Relaxed structures: P4/nmm SrHBr(001) on Fm-3m SrS(100)

5 cells of SrHBr(001) on 5 of SrS(100), with [1-20] along [01-3]; the film is strained by +1.1% and +1.1% in the plane and −1.2% along its normal. The learned potential PET-MAD placed the film on the substrate, for up to three pairs of terminations. DFT then relaxed up to 6 Å on each side of the interface, with the rest of the substrate held and the rest of the film rigid, and the same atoms of each slab alone.

The interface (30 Br, 30 H, 30 S and 60 Sr atoms), relaxed in r2SCAN+rVV10:
150
Lattice="4.2603 8.5205 0 -8.5205 4.2603 0 0 0 51.2" pbc="T T F"
Sr -2.126 2.133 6.74
S -8.517 4.264 6.694
S -4.257 4.264 6.694
S 0.004 4.264 6.694
Sr -6.387 6.393 6.74
Sr -2.126 6.393 6.74
Sr 2.134 6.393 6.74
S -4.257 8.524 6.694
S 0.004 8.524 6.694
Sr -2.126 10.653 6.74
S -2.127 2.134 9.697
Sr -8.516 4.264 9.681
Sr -4.255 4.264 9.681
Sr 0.005 4.264 9.681
S -6.387 6.395 9.697
S -2.127 6.395 9.697
S 2.133 6.395 9.697
Sr -4.255 8.524 9.681
Sr 0.005 8.524 9.681
S -2.127 10.655 9.697
S 0 0 12.704
Sr -2.13 2.13 12.704
S -4.26 4.26 12.704
S 0 4.26 12.704
Sr -6.39 6.39 12.704
Sr -2.13 6.39 12.704
Sr 2.13 6.39 12.704
S -4.26 8.521 12.704
S 0 8.521 12.704
Sr -2.13 10.651 12.704
Sr 0 0 15.716
S -2.13 2.13 15.716
Sr -4.26 4.26 15.716
Sr 0 4.26 15.716
S -6.39 6.39 15.716
S -2.13 6.39 15.716
S 2.13 6.39 15.716
Sr -4.26 8.521 15.716
Sr 0 8.521 15.716
S -2.13 10.651 15.716
Sr -2.135 2.139 18.738
S -4.267 4.253 18.724
S 0.004 4.25 18.726
Sr -6.38 6.392 18.736
Sr -2.131 6.389 18.726
Sr 2.121 6.383 18.738
S -4.265 8.527 18.723
S 0.009 8.523 18.725
S 4.259 8.519 18.725
Sr -2.126 10.639 18.737
Sr 4.26 8.519 21.643
S -2.125 2.151 21.749
Sr 0 4.244 21.702
Sr -4.273 4.257 21.704
S -6.366 6.379 21.738
S -2.13 6.391 21.668
S 2.108 6.389 21.748
Sr -4.258 8.531 21.703
Sr 0.014 8.515 21.701
S -2.135 10.626 21.739
Br -5.417 3.831 25.048
Br 1.298 8.833 25.049
Br -4.562 9.679 25.04
Br 0.437 2.969 25.054
Br -2.051 6.325 25.254
Sr -2.486 3.337 26.295
Sr 0.933 5.901 26.298
Sr -5.047 6.755 26.301
Sr -1.632 9.316 26.303
Sr -4.188 12.719 26.334
H -1.214 1.625 27.612
H -0.764 4.6 27.643
H -3.786 5.034 27.641
H -6.759 5.481 27.611
H 2.646 7.171 27.609
H -0.329 7.622 27.642
H -3.352 8.056 27.64
H -6.317 8.459 27.618
H 0.07 10.589 27.617
H -2.905 11.028 27.609
Sr -2.057 6.326 28.914
Sr 0.495 2.926 28.97
Sr -5.459 3.774 28.974
Sr 1.344 8.882 28.972
Sr -4.612 9.729 28.976
Br -2.484 3.345 30.093
Br 0.924 5.901 30.093
Br -5.04 6.753 30.093
Br -1.632 9.309 30.093
Br -4.188 12.718 30.093
Br 0.5 2.919 32.275
Br -5.464 3.771 32.275
Br -2.056 6.327 32.275
Br 1.352 8.883 32.275
Br -4.612 9.735 32.275
Sr -2.483 3.345 33.417
Sr 0.925 5.901 33.417
Sr -5.039 6.753 33.417
Sr -1.631 9.309 33.417
Sr -4.187 12.717 33.417
H -1.208 1.641 34.763
H -0.779 4.623 34.762
H -3.765 5.049 34.763
H -6.743 5.475 34.762
H 2.629 7.179 34.762
H -0.356 7.605 34.763
H -3.335 8.031 34.762
H -6.321 8.457 34.763
H 0.073 10.587 34.762
H -2.913 11.013 34.763
Sr 0.498 2.919 36.107
Sr -5.466 3.771 36.107
Sr -2.058 6.327 36.107
Sr 1.35 8.883 36.107
Sr -4.614 9.735 36.107
Br -2.484 3.345 37.248
Br 0.924 5.901 37.248
Br -5.04 6.753 37.248
Br -1.632 9.309 37.248
Br -4.188 12.718 37.248
Br 0.5 2.919 39.431
Br -5.464 3.771 39.431
Br -2.056 6.327 39.431
Br 1.352 8.883 39.431
Br -4.612 9.735 39.431
Sr -2.491 3.346 40.586
Sr 0.918 5.903 40.586
Sr -5.047 6.755 40.586
Sr -1.639 9.311 40.586
Sr -4.195 12.719 40.586
H -1.209 1.643 41.917
H -0.786 4.624 41.917
H -3.765 5.052 41.917
H -6.75 5.476 41.917
H 2.623 7.18 41.917
H -0.357 7.608 41.917
H -3.342 8.032 41.917
H -6.321 8.46 41.917
H 0.066 10.588 41.917
H -2.913 11.016 41.917
Sr 0.497 2.921 43.232
Sr -5.467 3.773 43.232
Sr -2.059 6.33 43.232
Sr 1.349 8.886 43.232
Sr -4.615 9.738 43.232
Br -2.485 3.348 44.486
Br 0.923 5.904 44.486
Br -5.041 6.757 44.486
Br -1.633 9.313 44.486
Br -4.189 12.721 44.486

The strained slab of P4/nmm SrHBr(001) alone (30 Br, 30 H and 30 Sr atoms), relaxed in r2SCAN+rVV10:
90
Lattice="4.2603 8.5205 0 -8.5205 4.2603 0 0 0 33.6" pbc="T T F"
Br 0.498 2.917 7.101
Br -5.466 3.768 7.101
Br -2.058 6.325 7.101
Br 1.35 8.881 7.1
Br -4.615 9.734 7.099
Sr -2.484 3.343 8.332
Sr 0.925 5.9 8.331
Sr -5.041 6.752 8.331
Sr -1.632 9.309 8.331
Sr -4.188 12.716 8.335
H -1.207 1.639 9.656
H -0.78 4.621 9.655
H -3.762 5.047 9.655
H -6.744 5.473 9.655
H 2.628 7.177 9.656
H -0.354 7.603 9.655
H -3.337 8.029 9.655
H -6.319 8.455 9.655
H 0.072 10.585 9.655
H -2.91 11.011 9.656
Sr 0.498 2.917 10.984
Sr -5.465 3.768 10.985
Sr -2.058 6.324 10.981
Sr 1.35 8.88 10.985
Sr -4.614 9.732 10.986
Br -2.484 3.34 12.128
Br 0.924 5.897 12.128
Br -5.04 6.749 12.128
Br -1.632 9.305 12.128
Br -4.188 12.713 12.128
Br 0.5 2.915 14.31
Br -5.464 3.767 14.31
Br -2.056 6.323 14.31
Br 1.352 8.879 14.31
Br -4.612 9.731 14.31
Sr -2.483 3.34 15.451
Sr 0.925 5.897 15.451
Sr -5.039 6.749 15.451
Sr -1.631 9.305 15.451
Sr -4.187 12.713 15.451
H -1.208 1.636 16.798
H -0.779 4.618 16.797
H -3.764 5.045 16.798
H -6.743 5.47 16.797
H 2.63 7.174 16.797
H -0.356 7.601 16.798
H -3.335 8.026 16.797
H -6.321 8.453 16.798
H 0.073 10.582 16.797
H -2.912 11.009 16.798
Sr 0.498 2.914 18.142
Sr -5.466 3.767 18.142
Sr -2.058 6.323 18.142
Sr 1.35 8.879 18.142
Sr -4.614 9.731 18.142
Br -2.484 3.34 19.283
Br 0.924 5.897 19.283
Br -5.04 6.749 19.283
Br -1.632 9.305 19.283
Br -4.188 12.713 19.283
Br 0.5 2.915 21.465
Br -5.464 3.767 21.465
Br -2.056 6.323 21.465
Br 1.352 8.879 21.465
Br -4.612 9.731 21.465
Sr -2.49 3.342 22.621
Sr 0.918 5.898 22.621
Sr -5.047 6.75 22.621
Sr -1.638 9.306 22.621
Sr -4.194 12.715 22.621
H -1.208 1.639 23.952
H -0.785 4.619 23.952
H -3.765 5.047 23.952
H -6.75 5.471 23.952
H 2.623 7.175 23.952
H -0.356 7.603 23.952
H -3.341 8.027 23.952
H -6.321 8.455 23.952
H 0.067 10.583 23.952
H -2.913 11.011 23.952
Sr 0.497 2.917 25.267
Sr -5.467 3.769 25.267
Sr -2.059 6.325 25.267
Sr 1.349 8.881 25.267
Sr -4.615 9.733 25.267
Br -2.485 3.344 26.521
Br 0.924 5.9 26.521
Br -5.041 6.752 26.521
Br -1.632 9.308 26.521
Br -4.189 12.716 26.521
